Relaxed structures from a DFT study of these cases:
- H2 adsorbed on a full inhibitor layer of methoxytrimethylsilane (bound by SiMe3(OMe) → SiC4H11O* + ½ H2; 2.6 per nm²) on bare Mo(110)
- the reaction C4H11OSi* + H2 → SiMe3(OMe) + H* at a full inhibitor layer of methoxytrimethylsilane (bound by SiMe3(OMe) → SiC4H11O* + ½ H2; 2.6 per nm²) on bare Mo(110)

They can include metastable forms and reference structures, such as a clean host or a free molecule. Learned potentials proposed many of the starting structures, and made any amorphous part.

A slab (C16H44Mo88O4Si4), relaxed in r2SCAN+rVV10 with the first 44 atoms held:
156
Lattice="12.9631 0 0 -6.1003 11.8623 0 0 0 27.5" pbc="T T F"
Mo 6.482 0 6
Mo 9.15 0.539 6
Mo 11.819 1.078 6
Mo 1.525 1.618 6
Mo 4.194 2.157 6
Mo 6.863 2.696 6
Mo 9.532 3.235 6
Mo -0.762 3.774 6
Mo 1.906 4.314 6
Mo 4.575 4.853 6
Mo 7.244 5.392 6
Mo -3.05 5.931 6
Mo -0.381 6.47 6
Mo 2.288 7.01 6
Mo 4.957 7.549 6
Mo 7.625 8.088 6
Mo -2.669 8.627 6
Mo 0 9.166 6
Mo 2.669 9.706 6
Mo 5.338 10.245 6
Mo -4.957 10.784 6
Mo -2.288 11.323 6
Mo 0 0 8.223
Mo 2.669 0.539 8.223
Mo 5.338 1.078 8.223
Mo 8.007 1.618 8.223
Mo 10.676 2.157 8.223
Mo 0.381 2.696 8.223
Mo 3.05 3.235 8.223
Mo 5.719 3.774 8.223
Mo 8.388 4.314 8.223
Mo -1.906 4.853 8.223
Mo 0.763 5.392 8.223
Mo 3.431 5.931 8.223
Mo 6.1 6.47 8.223
Mo 8.769 7.01 8.223
Mo -1.525 7.549 8.223
Mo 1.144 8.088 8.223
Mo 3.813 8.627 8.223
Mo 6.482 9.166 8.223
Mo -3.813 9.706 8.223
Mo -1.144 10.245 8.223
Mo 1.525 10.784 8.223
Mo 4.194 11.323 8.223
Mo 7.241 5.382 10.433
Mo 2.666 9.711 10.44
Mo 0.383 11.857 10.441
Mo 9.159 0.541 10.453
Mo 11.827 1.078 10.465
Mo 1.526 1.615 10.476
Mo 4.188 2.156 10.453
Mo 6.863 2.704 10.456
Mo 9.534 3.233 10.465
Mo -0.764 3.77 10.467
Mo 1.905 4.322 10.454
Mo 4.584 4.865 10.46
Mo -3.046 5.93 10.473
Mo -0.389 6.456 10.456
Mo 2.284 7.018 10.471
Mo 4.954 7.541 10.475
Mo 7.622 8.088 10.464
Mo -2.665 8.63 10.471
Mo -0.012 9.153 10.468
Mo 5.341 10.247 10.46
Mo -4.95 10.794 10.46
Mo -2.287 11.321 10.464
Mo -0.002 0.02 12.646
Mo 5.328 1.078 12.589
Mo 7.953 1.563 12.565
Mo 0.424 2.717 12.612
Mo 3.101 3.311 12.588
Mo 5.732 3.778 12.586
Mo 8.391 4.272 12.63
Mo -1.94 4.854 12.637
Mo 0.764 5.377 12.594
Mo 3.403 5.965 12.646
Mo 8.73 7.002 12.55
Mo 1.117 8.094 12.563
Mo 3.845 8.637 12.628
Mo 6.541 9.224 12.581
Mo -3.795 9.679 12.644
Mo -1.166 10.286 12.608
Mo 1.514 10.769 12.579
Mo 4.196 11.309 12.577
Mo 2.697 0.604 12.66
Mo 10.63 2.121 12.653
Mo 6.131 6.472 12.675
Mo -1.558 7.504 12.702
C -2.208 9.494 14.447
C 0.717 1.163 14.452
C 9.968 3.965 14.45
C 4.172 7.126 14.456
H 0.477 2.221 14.744
H 8.877 4.09 14.708
O 2.14 0.939 14.796
O 10.303 2.563 14.79
O 5.601 6.898 14.764
H 3.946 8.177 14.777
H -3.25 9.63 14.83
O -1.787 8.134 14.852
H -1.601 10.231 15.002
H 0.102 0.542 15.125
H 3.566 6.488 15.122
H 10.498 4.618 15.156
H 1.4 8.007 15.375
H 4.998 1.842 15.609
H 3.064 11.538 15.585
H 8.377 5.988 15.67
H 4.82 11.577 15.662
H -0.486 5.557 15.839
H 8.384 7.74 15.823
H 0.865 9.641 15.778
H 2.697 3.774 15.914
H 7.525 2.284 16.024
H 4.885 0.148 16.073
C 0.831 8.599 16.104
C 10.01 0.06 16.164
C 4.549 1.154 16.334
Si 2.705 1.348 16.333
Si 9.949 1.907 16.308
C 8.008 6.819 16.278
Si -0.903 7.953 16.282
Si 6.155 6.832 16.354
H 5.714 4.413 16.5
C 2.271 3.125 16.687
H 1.197 3.317 16.724
C -0.894 6.14 16.671
H 5.869 9.257 16.658
C 8.256 2.494 16.812
H -1.907 5.79 16.884
H 8.228 3.566 17.022
C 5.473 5.28 17.122
H 1.352 8.525 17.066
H -0.726 2.138 17.196
H 4.386 5.326 17.222
C 5.54 8.369 17.207
H -4.046 11.003 17.231
H 3.883 11.467 17.159
H 4.947 1.4 17.324
H 8.432 6.727 17.284
H 4.45 8.402 17.27
C 1.873 0.178 17.525
C 11.253 2.508 17.494
H -1.656 3.597 17.536
H -1.707 9.985 17.494
H 0.791 0.328 17.561
H -0.276 5.949 17.554
H -2.867 8.658 17.628
C -1.803 8.904 17.613
H 7.933 1.97 17.715
H 2.696 3.42 17.651
H 5.892 5.11 18.118
H 5.936 8.436 18.224
H 2.257 0.31 18.54
H 11.053 2.141 18.505
H -1.389 8.645 18.592

A slab (C16H46Mo88O4Si4), relaxed in r2SCAN+rVV10 with the first 44 atoms held:
158
Lattice="12.9631 0 0 -6.1003 11.8623 0 0 0 27.5" pbc="T T F"
Mo 6.482 0 6
Mo 9.15 0.539 6
Mo 11.819 1.078 6
Mo 1.525 1.618 6
Mo 4.194 2.157 6
Mo 6.863 2.696 6
Mo 9.532 3.235 6
Mo -0.762 3.774 6
Mo 1.906 4.314 6
Mo 4.575 4.853 6
Mo 7.244 5.392 6
Mo -3.05 5.931 6
Mo -0.381 6.47 6
Mo 2.288 7.01 6
Mo 4.957 7.549 6
Mo 7.625 8.088 6
Mo -2.669 8.627 6
Mo 0 9.166 6
Mo 2.669 9.706 6
Mo 5.338 10.245 6
Mo -4.957 10.784 6
Mo -2.288 11.323 6
Mo 0 0 8.223
Mo 2.669 0.539 8.223
Mo 5.338 1.078 8.223
Mo 8.007 1.618 8.223
Mo 10.676 2.157 8.223
Mo 0.381 2.696 8.223
Mo 3.05 3.235 8.223
Mo 5.719 3.774 8.223
Mo 8.388 4.314 8.223
Mo -1.906 4.853 8.223
Mo 0.763 5.392 8.223
Mo 3.431 5.931 8.223
Mo 6.1 6.47 8.223
Mo 8.769 7.01 8.223
Mo -1.525 7.549 8.223
Mo 1.144 8.088 8.223
Mo 3.813 8.627 8.223
Mo 6.482 9.166 8.223
Mo -3.813 9.706 8.223
Mo -1.144 10.245 8.223
Mo 1.525 10.784 8.223
Mo 4.194 11.323 8.223
Mo 6.876 2.694 10.436
Mo 2.667 9.712 10.448
Mo 0.381 11.855 10.441
Mo 9.153 0.545 10.459
Mo 11.826 1.08 10.468
Mo 1.529 1.617 10.475
Mo 4.192 2.161 10.457
Mo 9.538 3.237 10.474
Mo -0.764 3.769 10.467
Mo 1.9 4.32 10.451
Mo 4.576 4.87 10.455
Mo 7.234 5.376 10.45
Mo -3.045 5.932 10.467
Mo -0.387 6.456 10.454
Mo 2.287 7.016 10.473
Mo 4.958 7.542 10.479
Mo 7.62 8.089 10.456
Mo -2.665 8.63 10.473
Mo -0.011 9.152 10.469
Mo 5.337 10.249 10.458
Mo -4.948 10.796 10.458
Mo -2.288 11.318 10.459
Mo -0.004 0.02 12.638
Mo 5.32 1.059 12.57
Mo 7.962 1.561 12.562
Mo 0.429 2.72 12.615
Mo 3.086 3.299 12.597
Mo 8.406 4.288 12.636
Mo -1.937 4.862 12.634
Mo 0.757 5.376 12.591
Mo 3.39 5.975 12.628
Mo 8.722 7.001 12.554
Mo 1.115 8.1 12.562
Mo 3.847 8.636 12.642
Mo 6.537 9.231 12.58
Mo -3.794 9.675 12.64
Mo -1.17 10.286 12.614
Mo 1.515 10.757 12.585
Mo 4.199 11.306 12.582
Mo 2.699 0.599 12.663
Mo 10.632 2.121 12.66
Mo 5.729 3.78 12.651
Mo 6.15 6.52 12.682
Mo -1.551 7.508 12.702
C 0.723 1.164 14.441
H 5.098 3.855 14.397
C -2.225 9.489 14.447
H 5.999 3.999 14.467
C 10.007 4.003 14.464
C 4.138 7.075 14.465
H 8.929 4.137 14.747
O 2.14 0.949 14.803
H 0.446 2.197 14.774
O 10.367 2.608 14.815
O 5.542 6.751 14.797
O -1.785 8.13 14.846
H 3.951 8.132 14.793
H -3.267 9.61 14.833
H -1.623 10.229 15.003
H 0.108 0.488 15.06
H 10.557 4.667 15.145
H 3.489 6.458 15.108
H 7.579 1.157 15.44
H 1.378 8.378 15.494
H 4.151 11.472 15.531
H 5.018 1.661 15.625
H -0.261 5.678 15.74
H 8.541 6.646 15.686
H 7.056 9.357 15.749
H 2.767 3.804 15.859
H 0.634 9.907 15.948
H 7.443 2.789 16.092
H 4.768 0.029 16.238
C 7.938 1.826 16.233
Si 9.793 1.926 16.25
C 0.712 8.852 16.225
Si 2.678 1.38 16.342
H 7.727 5.19 16.277
Si 6.185 7.115 16.312
Si -0.934 7.985 16.301
H 5.402 9.468 16.342
C 10.501 0.222 16.405
C 4.504 1.077 16.395
C 7.833 6.266 16.431
H 11.585 0.212 16.525
C 6.355 8.956 16.491
C 2.311 3.183 16.638
H 1.241 3.405 16.646
C -0.692 6.175 16.616
H -1.633 5.682 16.867
H 7.595 1.409 17.186
H 1.197 8.792 17.205
H -4.266 11.112 17.278
H 3.964 11.597 17.284
H 4.902 1.381 17.368
H 4.816 5.362 17.394
H 8.259 6.426 17.427
H -0.007 6.033 17.457
H 4.03 6.937 17.545
H -3.045 8.41 17.525
H 6.722 9.216 17.489
H -2.027 9.853 17.542
C 1.764 0.303 17.561
H 0.705 0.564 17.622
C 10.367 3.029 17.641
H -1.519 3.204 17.594
H 2.721 3.493 17.605
H 9.866 3.999 17.621
C 4.995 6.426 17.573
C -2.014 8.764 17.611
H 2.187 0.41 18.564
H 10.143 2.563 18.604
H 5.399 6.535 18.582
H -1.653 8.503 18.609

A slab (C16H46Mo88O4Si4), relaxed in r2SCAN+rVV10 with the first 44 atoms held:
158
Lattice="12.9631 0 0 -6.1003 11.8623 0 0 0 27.5" pbc="T T F"
Mo 6.482 0 6
Mo 9.15 0.539 6
Mo 11.819 1.078 6
Mo 1.525 1.618 6
Mo 4.194 2.157 6
Mo 6.863 2.696 6
Mo 9.532 3.235 6
Mo -0.762 3.774 6
Mo 1.906 4.314 6
Mo 4.575 4.853 6
Mo 7.244 5.392 6
Mo -3.05 5.931 6
Mo -0.381 6.47 6
Mo 2.288 7.01 6
Mo 4.957 7.549 6
Mo 7.625 8.088 6
Mo -2.669 8.627 6
Mo 0 9.166 6
Mo 2.669 9.706 6
Mo 5.338 10.245 6
Mo -4.957 10.784 6
Mo -2.288 11.323 6
Mo 0 0 8.223
Mo 2.669 0.539 8.223
Mo 5.338 1.078 8.223
Mo 8.007 1.618 8.223
Mo 10.676 2.157 8.223
Mo 0.381 2.696 8.223
Mo 3.05 3.235 8.223
Mo 5.719 3.774 8.223
Mo 8.388 4.314 8.223
Mo -1.906 4.853 8.223
Mo 0.763 5.392 8.223
Mo 3.431 5.931 8.223
Mo 6.1 6.47 8.223
Mo 8.769 7.01 8.223
Mo -1.525 7.549 8.223
Mo 1.144 8.088 8.223
Mo 3.813 8.627 8.223
Mo 6.482 9.166 8.223
Mo -3.813 9.706 8.223
Mo -1.144 10.245 8.223
Mo 1.525 10.784 8.223
Mo 4.194 11.323 8.223
Mo 4.182 2.15 10.449
Mo 7.245 5.388 10.444
Mo 2.668 9.711 10.442
Mo 0.379 11.856 10.438
Mo 9.155 0.546 10.453
Mo 11.824 1.08 10.463
Mo 1.523 1.613 10.469
Mo 6.864 2.704 10.459
Mo 9.539 3.238 10.465
Mo -0.765 3.769 10.463
Mo 1.902 4.318 10.454
Mo 4.584 4.863 10.467
Mo -3.04 5.932 10.47
Mo -0.382 6.456 10.451
Mo 2.29 7.02 10.47
Mo 4.959 7.542 10.484
Mo 7.623 8.096 10.456
Mo -2.664 8.629 10.467
Mo -0.009 9.15 10.468
Mo 5.34 10.25 10.46
Mo -4.948 10.795 10.46
Mo -2.287 11.316 10.459
Mo 8.752 7.034 12.549
Mo -0.003 0.031 12.646
Mo 5.315 1.071 12.582
Mo 7.946 1.567 12.557
Mo 0.42 2.71 12.611
Mo 3.075 3.285 12.597
Mo 5.738 3.765 12.612
Mo -1.93 4.862 12.641
Mo 0.755 5.37 12.589
Mo 1.12 8.094 12.558
Mo 3.853 8.634 12.629
Mo 6.547 9.238 12.591
Mo -3.792 9.684 12.649
Mo -1.167 10.282 12.612
Mo 1.505 10.767 12.578
Mo 4.191 11.314 12.576
Mo 2.699 0.605 12.666
Mo 10.618 2.126 12.65
Mo 8.408 4.292 12.654
Mo 3.402 5.985 12.676
Mo 6.165 6.537 12.687
Mo -1.542 7.514 12.708
H 4.139 4.373 13.738
H 6.852 4.813 13.733
C 0.707 1.175 14.458
C 10.037 3.995 14.472
C 4.113 7.158 14.49
C -2.203 9.512 14.458
H 8.95 4.104 14.732
H 3.929 8.242 14.743
O 2.132 0.956 14.795
H 0.463 2.23 14.754
O 10.376 2.588 14.8
O 5.534 6.906 14.794
H -3.244 9.642 14.843
O -1.775 8.151 14.857
H -1.598 10.249 15.016
H 0.098 0.548 15.129
H 10.562 4.644 15.184
H 3.493 6.61 15.215
H 1.406 8.064 15.354
H 3.139 11.517 15.542
H 4.968 1.914 15.661
H 8.258 5.864 15.741
H 4.891 11.609 15.665
H 7.526 2.248 15.848
H 8.392 7.62 15.776
H 0.874 9.684 15.811
H -0.445 5.579 15.869
H 4.886 0.193 16.015
H 2.608 3.768 15.971
C 10.058 0.065 16.141
C 0.844 8.632 16.107
C 4.531 1.174 16.34
Si 2.684 1.335 16.345
Si 9.937 1.909 16.285
C 7.953 6.758 16.29
Si -0.887 7.979 16.286
Si 6.105 6.904 16.377
H 6.031 9.353 16.6
C 8.2 2.444 16.689
C 2.218 3.095 16.741
H 5.564 4.52 16.692
C -0.868 6.169 16.689
H 1.141 3.257 16.81
H 8.131 3.506 16.936
H -1.882 5.815 16.89
H 1.375 8.53 17.06
H 3.918 11.473 17.137
C 5.342 5.44 17.241
C 5.605 8.516 17.161
H 4.521 8.649 17.185
H -4.068 10.961 17.167
H 4.925 1.363 17.344
H 4.255 5.532 17.309
H 8.374 6.702 17.299
H -0.814 2.152 17.354
C 1.861 0.124 17.503
H 7.83 1.879 17.55
H -1.7 10.011 17.491
H 0.78 0.28 17.556
C 11.147 2.537 17.556
H -1.757 3.627 17.567
H -0.263 5.991 17.582
H -2.854 8.679 17.63
C -1.791 8.93 17.615
H 2.66 3.384 17.7
H 5.972 8.578 18.19
H 5.73 5.332 18.257
H 2.256 0.216 18.518
H 10.86 2.206 18.558
H -1.375 8.677 18.594

A slab (C16H44Mo88O4Si4), relaxed in r2SCAN+rVV10 with the first 44 atoms held:
156
Lattice="12.9631 0 0 -6.1003 11.8623 0 0 0 27.5" pbc="T T F"
Mo 6.482 0 6
Mo 9.15 0.539 6
Mo 11.819 1.078 6
Mo 1.525 1.618 6
Mo 4.194 2.157 6
Mo 6.863 2.696 6
Mo 9.532 3.235 6
Mo -0.762 3.774 6
Mo 1.906 4.314 6
Mo 4.575 4.853 6
Mo 7.244 5.392 6
Mo -3.05 5.931 6
Mo -0.381 6.47 6
Mo 2.288 7.01 6
Mo 4.957 7.549 6
Mo 7.625 8.088 6
Mo -2.669 8.627 6
Mo 0 9.166 6
Mo 2.669 9.706 6
Mo 5.338 10.245 6
Mo -4.957 10.784 6
Mo -2.288 11.323 6
Mo 0 0 8.223
Mo 2.669 0.539 8.223
Mo 5.338 1.078 8.223
Mo 8.007 1.618 8.223
Mo 10.676 2.157 8.223
Mo 0.381 2.696 8.223
Mo 3.05 3.235 8.223
Mo 5.719 3.774 8.223
Mo 8.388 4.314 8.223
Mo -1.906 4.853 8.223
Mo 0.763 5.392 8.223
Mo 3.431 5.931 8.223
Mo 6.1 6.47 8.223
Mo 8.769 7.01 8.223
Mo -1.525 7.549 8.223
Mo 1.144 8.088 8.223
Mo 3.813 8.627 8.223
Mo 6.482 9.166 8.223
Mo -3.813 9.706 8.223
Mo -1.144 10.245 8.223
Mo 1.525 10.784 8.223
Mo 4.194 11.323 8.223
Mo 7.241 5.382 10.432
Mo 2.666 9.712 10.441
Mo 0.383 11.857 10.441
Mo 9.159 0.542 10.453
Mo 11.827 1.078 10.465
Mo 1.526 1.615 10.476
Mo 4.188 2.157 10.453
Mo 6.863 2.704 10.456
Mo 9.534 3.233 10.465
Mo -0.764 3.77 10.467
Mo 1.904 4.322 10.453
Mo 4.584 4.865 10.459
Mo -3.046 5.93 10.473
Mo -0.389 6.456 10.456
Mo 2.284 7.018 10.471
Mo 4.954 7.541 10.474
Mo 7.621 8.089 10.464
Mo -2.665 8.629 10.471
Mo -0.012 9.154 10.468
Mo 5.34 10.247 10.461
Mo -4.95 10.794 10.46
Mo -2.287 11.321 10.465
Mo 8.731 7.002 12.55
Mo -0.002 0.019 12.646
Mo 5.328 1.079 12.589
Mo 7.953 1.563 12.565
Mo 0.425 2.716 12.613
Mo 3.101 3.312 12.587
Mo 5.733 3.778 12.586
Mo 8.392 4.273 12.631
Mo -1.939 4.853 12.637
Mo 0.764 5.376 12.594
Mo 3.405 5.965 12.646
Mo 1.117 8.094 12.564
Mo 3.844 8.637 12.628
Mo 6.541 9.223 12.581
Mo -3.795 9.679 12.644
Mo -1.165 10.286 12.607
Mo 1.514 10.77 12.579
Mo 4.195 11.31 12.578
Mo 2.698 0.605 12.661
Mo 10.632 2.121 12.653
Mo 6.131 6.47 12.673
Mo -1.557 7.503 12.702
C -2.209 9.495 14.446
C 0.726 1.163 14.451
C 9.97 3.967 14.452
C 4.171 7.126 14.456
H 0.487 2.221 14.746
H 8.879 4.089 14.71
O 2.148 0.936 14.797
O 10.307 2.565 14.791
O 5.602 6.904 14.761
H 3.943 8.176 14.777
H -3.246 9.638 14.838
O -1.787 8.137 14.851
H -1.593 10.235 14.99
H 0.11 0.539 15.119
H 3.569 6.487 15.124
H 10.498 4.62 15.159
H 1.409 8.024 15.38
H 5 1.815 15.628
H 8.396 6.031 15.633
H 3.081 11.533 15.571
H 4.837 11.577 15.653
H -0.469 5.569 15.83
H 0.854 9.658 15.751
H 2.686 3.751 15.943
H 8.368 7.776 15.851
H 7.529 2.26 16.019
H 4.888 0.123 16.103
C 0.83 8.621 16.097
C 10.024 0.055 16.153
Si 2.703 1.323 16.343
Si 9.955 1.901 16.304
Si 6.158 6.802 16.349
C 8.011 6.831 16.271
Si -0.899 7.96 16.279
C 4.548 1.13 16.354
H 5.786 4.371 16.428
C 2.269 3.095 16.715
C -0.877 6.148 16.665
H 5.811 9.211 16.712
C 8.258 2.477 16.807
H 1.195 3.284 16.764
H -1.888 5.793 16.878
H 8.222 3.549 17.016
C 5.517 5.213 17.073
H 1.348 8.573 17.062
H 3.893 11.458 17.147
H -0.725 2.129 17.201
H 4.429 5.223 17.171
C 5.506 8.302 17.24
H -4.047 10.967 17.216
H 4.939 1.383 17.345
H 8.437 6.711 17.273
H 4.415 8.304 17.301
C 1.861 0.139 17.515
H 0.778 0.281 17.534
C 11.254 2.502 17.495
H -1.653 3.592 17.536
H -0.258 5.957 17.546
H -1.715 9.985 17.494
H -2.862 8.648 17.635
C -1.8 8.904 17.614
H 7.938 1.951 17.712
H 2.703 3.385 17.677
H 5.939 5.028 18.065
H 5.897 8.355 18.259
H 2.229 0.266 18.536
H 11.049 2.138 18.506
H -1.378 8.649 18.59

A slab (C16H44Mo88O4Si4), relaxed in r2SCAN+rVV10 with the first 44 atoms held:
156
Lattice="12.9631 0 0 -6.1003 11.8623 0 0 0 27.5" pbc="T T F"
Mo 6.482 0 6
Mo 9.15 0.539 6
Mo 11.819 1.078 6
Mo 1.525 1.618 6
Mo 4.194 2.157 6
Mo 6.863 2.696 6
Mo 9.532 3.235 6
Mo -0.762 3.774 6
Mo 1.906 4.314 6
Mo 4.575 4.853 6
Mo 7.244 5.392 6
Mo -3.05 5.931 6
Mo -0.381 6.47 6
Mo 2.288 7.01 6
Mo 4.957 7.549 6
Mo 7.625 8.088 6
Mo -2.669 8.627 6
Mo 0 9.166 6
Mo 2.669 9.706 6
Mo 5.338 10.245 6
Mo -4.957 10.784 6
Mo -2.288 11.323 6
Mo 0 0 8.223
Mo 2.669 0.539 8.223
Mo 5.338 1.078 8.223
Mo 8.007 1.618 8.223
Mo 10.676 2.157 8.223
Mo 0.381 2.696 8.223
Mo 3.05 3.235 8.223
Mo 5.719 3.774 8.223
Mo 8.388 4.314 8.223
Mo -1.906 4.853 8.223
Mo 0.763 5.392 8.223
Mo 3.431 5.931 8.223
Mo 6.1 6.47 8.223
Mo 8.769 7.01 8.223
Mo -1.525 7.549 8.223
Mo 1.144 8.088 8.223
Mo 3.813 8.627 8.223
Mo 6.482 9.166 8.223
Mo -3.813 9.706 8.223
Mo -1.144 10.245 8.223
Mo 1.525 10.784 8.223
Mo 4.194 11.323 8.223
Mo 7.24 5.383 10.433
Mo 2.666 9.712 10.44
Mo 0.383 11.857 10.441
Mo 9.159 0.542 10.453
Mo 11.827 1.077 10.465
Mo 1.526 1.615 10.476
Mo 4.188 2.156 10.453
Mo 6.864 2.704 10.456
Mo 9.534 3.233 10.466
Mo -0.765 3.77 10.468
Mo 1.904 4.322 10.454
Mo 4.584 4.865 10.459
Mo -3.046 5.929 10.473
Mo -0.389 6.456 10.456
Mo 2.284 7.018 10.471
Mo 4.954 7.541 10.475
Mo 7.621 8.088 10.464
Mo -2.665 8.629 10.471
Mo -0.011 9.154 10.468
Mo 5.341 10.247 10.461
Mo -4.949 10.794 10.459
Mo -2.287 11.321 10.465
Mo 8.731 7.002 12.55
Mo -0.001 0.02 12.646
Mo 5.328 1.078 12.589
Mo 7.953 1.562 12.566
Mo 0.425 2.717 12.612
Mo 3.101 3.311 12.587
Mo 5.733 3.778 12.586
Mo 8.392 4.271 12.63
Mo -1.939 4.854 12.639
Mo 0.764 5.377 12.595
Mo 3.404 5.966 12.646
Mo 1.117 8.094 12.563
Mo 3.843 8.638 12.627
Mo 6.541 9.224 12.582
Mo -3.795 9.68 12.644
Mo -1.166 10.285 12.609
Mo 1.514 10.77 12.579
Mo 4.195 11.31 12.578
Mo 2.697 0.604 12.66
Mo 10.631 2.121 12.651
Mo 6.13 6.471 12.673
Mo -1.557 7.504 12.702
C -2.211 9.499 14.447
C 0.723 1.163 14.452
C 9.97 3.967 14.453
C 4.173 7.129 14.455
H 0.484 2.222 14.744
H 8.88 4.09 14.714
O 2.145 0.937 14.796
O 10.308 2.564 14.789
O 5.605 6.912 14.761
H 3.942 8.178 14.779
H -3.251 9.637 14.834
O -1.789 8.14 14.851
H -1.602 10.237 15
H 0.108 0.542 15.124
H 3.572 6.487 15.12
H 10.502 4.619 15.159
H 1.403 8.014 15.38
H 5.004 1.844 15.61
H 8.408 6.062 15.626
H 3.092 11.529 15.583
H 4.848 11.576 15.654
H -0.483 5.565 15.841
H 0.861 9.65 15.765
H 2.691 3.773 15.901
H 8.352 7.803 15.868
H 7.539 2.261 16.032
H 4.89 0.149 16.068
C 0.829 8.611 16.101
C 10.038 0.055 16.159
C 4.555 1.154 16.332
Si 2.711 1.349 16.332
Si 9.967 1.902 16.305
Si 6.157 6.791 16.349
C 8.01 6.847 16.275
Si -0.904 7.961 16.281
H 5.802 4.355 16.389
C 2.276 3.126 16.682
H 1.202 3.315 16.729
C -0.892 6.149 16.672
C 8.272 2.477 16.817
H 5.784 9.19 16.759
H -1.904 5.798 16.884
H 8.238 3.549 17.025
C 5.527 5.185 17.046
H 4.438 5.19 17.136
H 1.346 8.55 17.066
H -0.707 2.142 17.187
H -4.033 11.008 17.246
H 3.915 11.462 17.154
H 4.954 1.397 17.323
H 8.437 6.72 17.275
H 4.394 8.257 17.323
C 5.485 8.267 17.265
C 1.878 0.184 17.529
C 11.271 2.506 17.489
H -1.642 3.596 17.535
H -1.704 9.994 17.493
H 0.795 0.328 17.555
H 2.71 3.427 17.64
H -0.275 5.959 17.555
H -2.865 8.668 17.631
C -1.801 8.913 17.613
H 7.955 1.951 17.722
H 5.944 4.988 18.037
H 5.874 8.301 18.286
H 2.255 0.328 18.545
H 11.075 2.136 18.499
H -1.384 8.655 18.591

A slab (C16H44Mo88O4Si4), relaxed in r2SCAN+rVV10 with the first 44 atoms held:
156
Lattice="12.9631 0 0 -6.1003 11.8623 0 0 0 27.5" pbc="T T F"
Mo 6.482 0 6
Mo 9.15 0.539 6
Mo 11.819 1.078 6
Mo 1.525 1.618 6
Mo 4.194 2.157 6
Mo 6.863 2.696 6
Mo 9.532 3.235 6
Mo -0.762 3.774 6
Mo 1.906 4.314 6
Mo 4.575 4.853 6
Mo 7.244 5.392 6
Mo -3.05 5.931 6
Mo -0.381 6.47 6
Mo 2.288 7.01 6
Mo 4.957 7.549 6
Mo 7.625 8.088 6
Mo -2.669 8.627 6
Mo 0 9.166 6
Mo 2.669 9.706 6
Mo 5.338 10.245 6
Mo -4.957 10.784 6
Mo -2.288 11.323 6
Mo 0 0 8.223
Mo 2.669 0.539 8.223
Mo 5.338 1.078 8.223
Mo 8.007 1.618 8.223
Mo 10.676 2.157 8.223
Mo 0.381 2.696 8.223
Mo 3.05 3.235 8.223
Mo 5.719 3.774 8.223
Mo 8.388 4.314 8.223
Mo -1.906 4.853 8.223
Mo 0.763 5.392 8.223
Mo 3.431 5.931 8.223
Mo 6.1 6.47 8.223
Mo 8.769 7.01 8.223
Mo -1.525 7.549 8.223
Mo 1.144 8.088 8.223
Mo 3.813 8.627 8.223
Mo 6.482 9.166 8.223
Mo -3.813 9.706 8.223
Mo -1.144 10.245 8.223
Mo 1.525 10.784 8.223
Mo 4.194 11.323 8.223
Mo 7.242 5.384 10.435
Mo 2.668 9.711 10.445
Mo 0.384 11.856 10.441
Mo 9.157 0.542 10.456
Mo 11.825 1.078 10.466
Mo 1.526 1.615 10.475
Mo 4.187 2.158 10.453
Mo 6.862 2.705 10.457
Mo 9.534 3.232 10.467
Mo -0.764 3.768 10.468
Mo 1.904 4.322 10.451
Mo 4.588 4.866 10.463
Mo -3.044 5.93 10.47
Mo -0.387 6.458 10.452
Mo 2.284 7.02 10.471
Mo 4.955 7.541 10.477
Mo 7.62 8.087 10.462
Mo -2.666 8.63 10.471
Mo -0.012 9.155 10.469
Mo 5.337 10.246 10.457
Mo -4.949 10.795 10.457
Mo -2.288 11.321 10.464
Mo 8.725 7.003 12.549
Mo -0.006 0.018 12.636
Mo 5.323 1.077 12.584
Mo 7.957 1.561 12.569
Mo 0.425 2.719 12.611
Mo 3.099 3.31 12.587
Mo 5.734 3.773 12.582
Mo 8.394 4.275 12.63
Mo -1.937 4.86 12.629
Mo 0.762 5.38 12.592
Mo 3.398 5.967 12.641
Mo 1.117 8.095 12.561
Mo 3.85 8.631 12.644
Mo 6.535 9.218 12.574
Mo -3.794 9.679 12.641
Mo -1.165 10.292 12.607
Mo 1.516 10.763 12.587
Mo 4.196 11.308 12.578
Mo 2.696 0.605 12.663
Mo 10.627 2.117 12.666
Mo 6.141 6.479 12.692
Mo -1.556 7.504 12.704
C 0.719 1.158 14.442
C -2.228 9.491 14.438
C 9.994 3.995 14.451
C 4.157 7.073 14.474
H 8.909 4.122 14.72
O 2.135 0.935 14.807
H 0.447 2.196 14.769
O 10.363 2.608 14.818
O 5.564 6.754 14.804
O -1.794 8.137 14.845
H 3.973 8.133 14.794
H -3.258 9.636 14.843
H -1.601 10.235 14.964
H 0.1 0.493 15.067
H 10.529 4.67 15.132
H 3.514 6.461 15.126
H 1.355 8.36 15.524
H 4.277 11.52 15.51
H 7.596 1.087 15.557
H 5.049 1.522 15.625
H 8.555 6.606 15.647
H 3.042 3.818 15.729
H -0.31 5.684 15.748
H 7.113 9.348 15.74
H 7.452 2.772 16.043
H 0.62 9.898 15.96
C 0.687 8.845 16.246
Si 2.69 1.445 16.317
C 7.954 1.83 16.279
Si 9.809 1.937 16.269
H 7.741 5.178 16.302
Si 6.221 7.117 16.314
Si -0.965 7.991 16.312
H 5.462 9.483 16.338
H -1.413 11.813 16.345
C 10.536 0.24 16.425
C 4.49 1.022 16.423
H 1.423 3.605 16.396
C 7.862 6.257 16.421
C 2.464 3.285 16.492
C 6.409 8.958 16.484
H 11.605 0.249 16.641
C -0.743 6.179 16.624
H -1.692 5.697 16.862
H 1.163 8.789 17.231
H 3.936 11.572 17.243
H 7.62 1.513 17.273
H 4.892 1.368 17.38
H 4.852 5.379 17.414
H 8.316 6.442 17.4
H -4.465 11.323 17.359
H 2.822 3.606 17.475
H -0.067 6.023 17.47
H -3.085 8.397 17.521
H 6.782 9.214 17.482
H -2.1 9.862 17.516
C 1.684 0.527 17.594
C 10.399 3.047 17.647
H -1.492 3.247 17.571
C 5.038 6.442 17.587
H 4.076 6.959 17.565
C -2.062 8.774 17.604
H 0.661 0.905 17.656
H 9.876 4.006 17.652
H 2.133 0.632 18.585
H 10.214 2.568 18.612
H 5.451 6.553 18.593
H -1.699 8.539 18.608
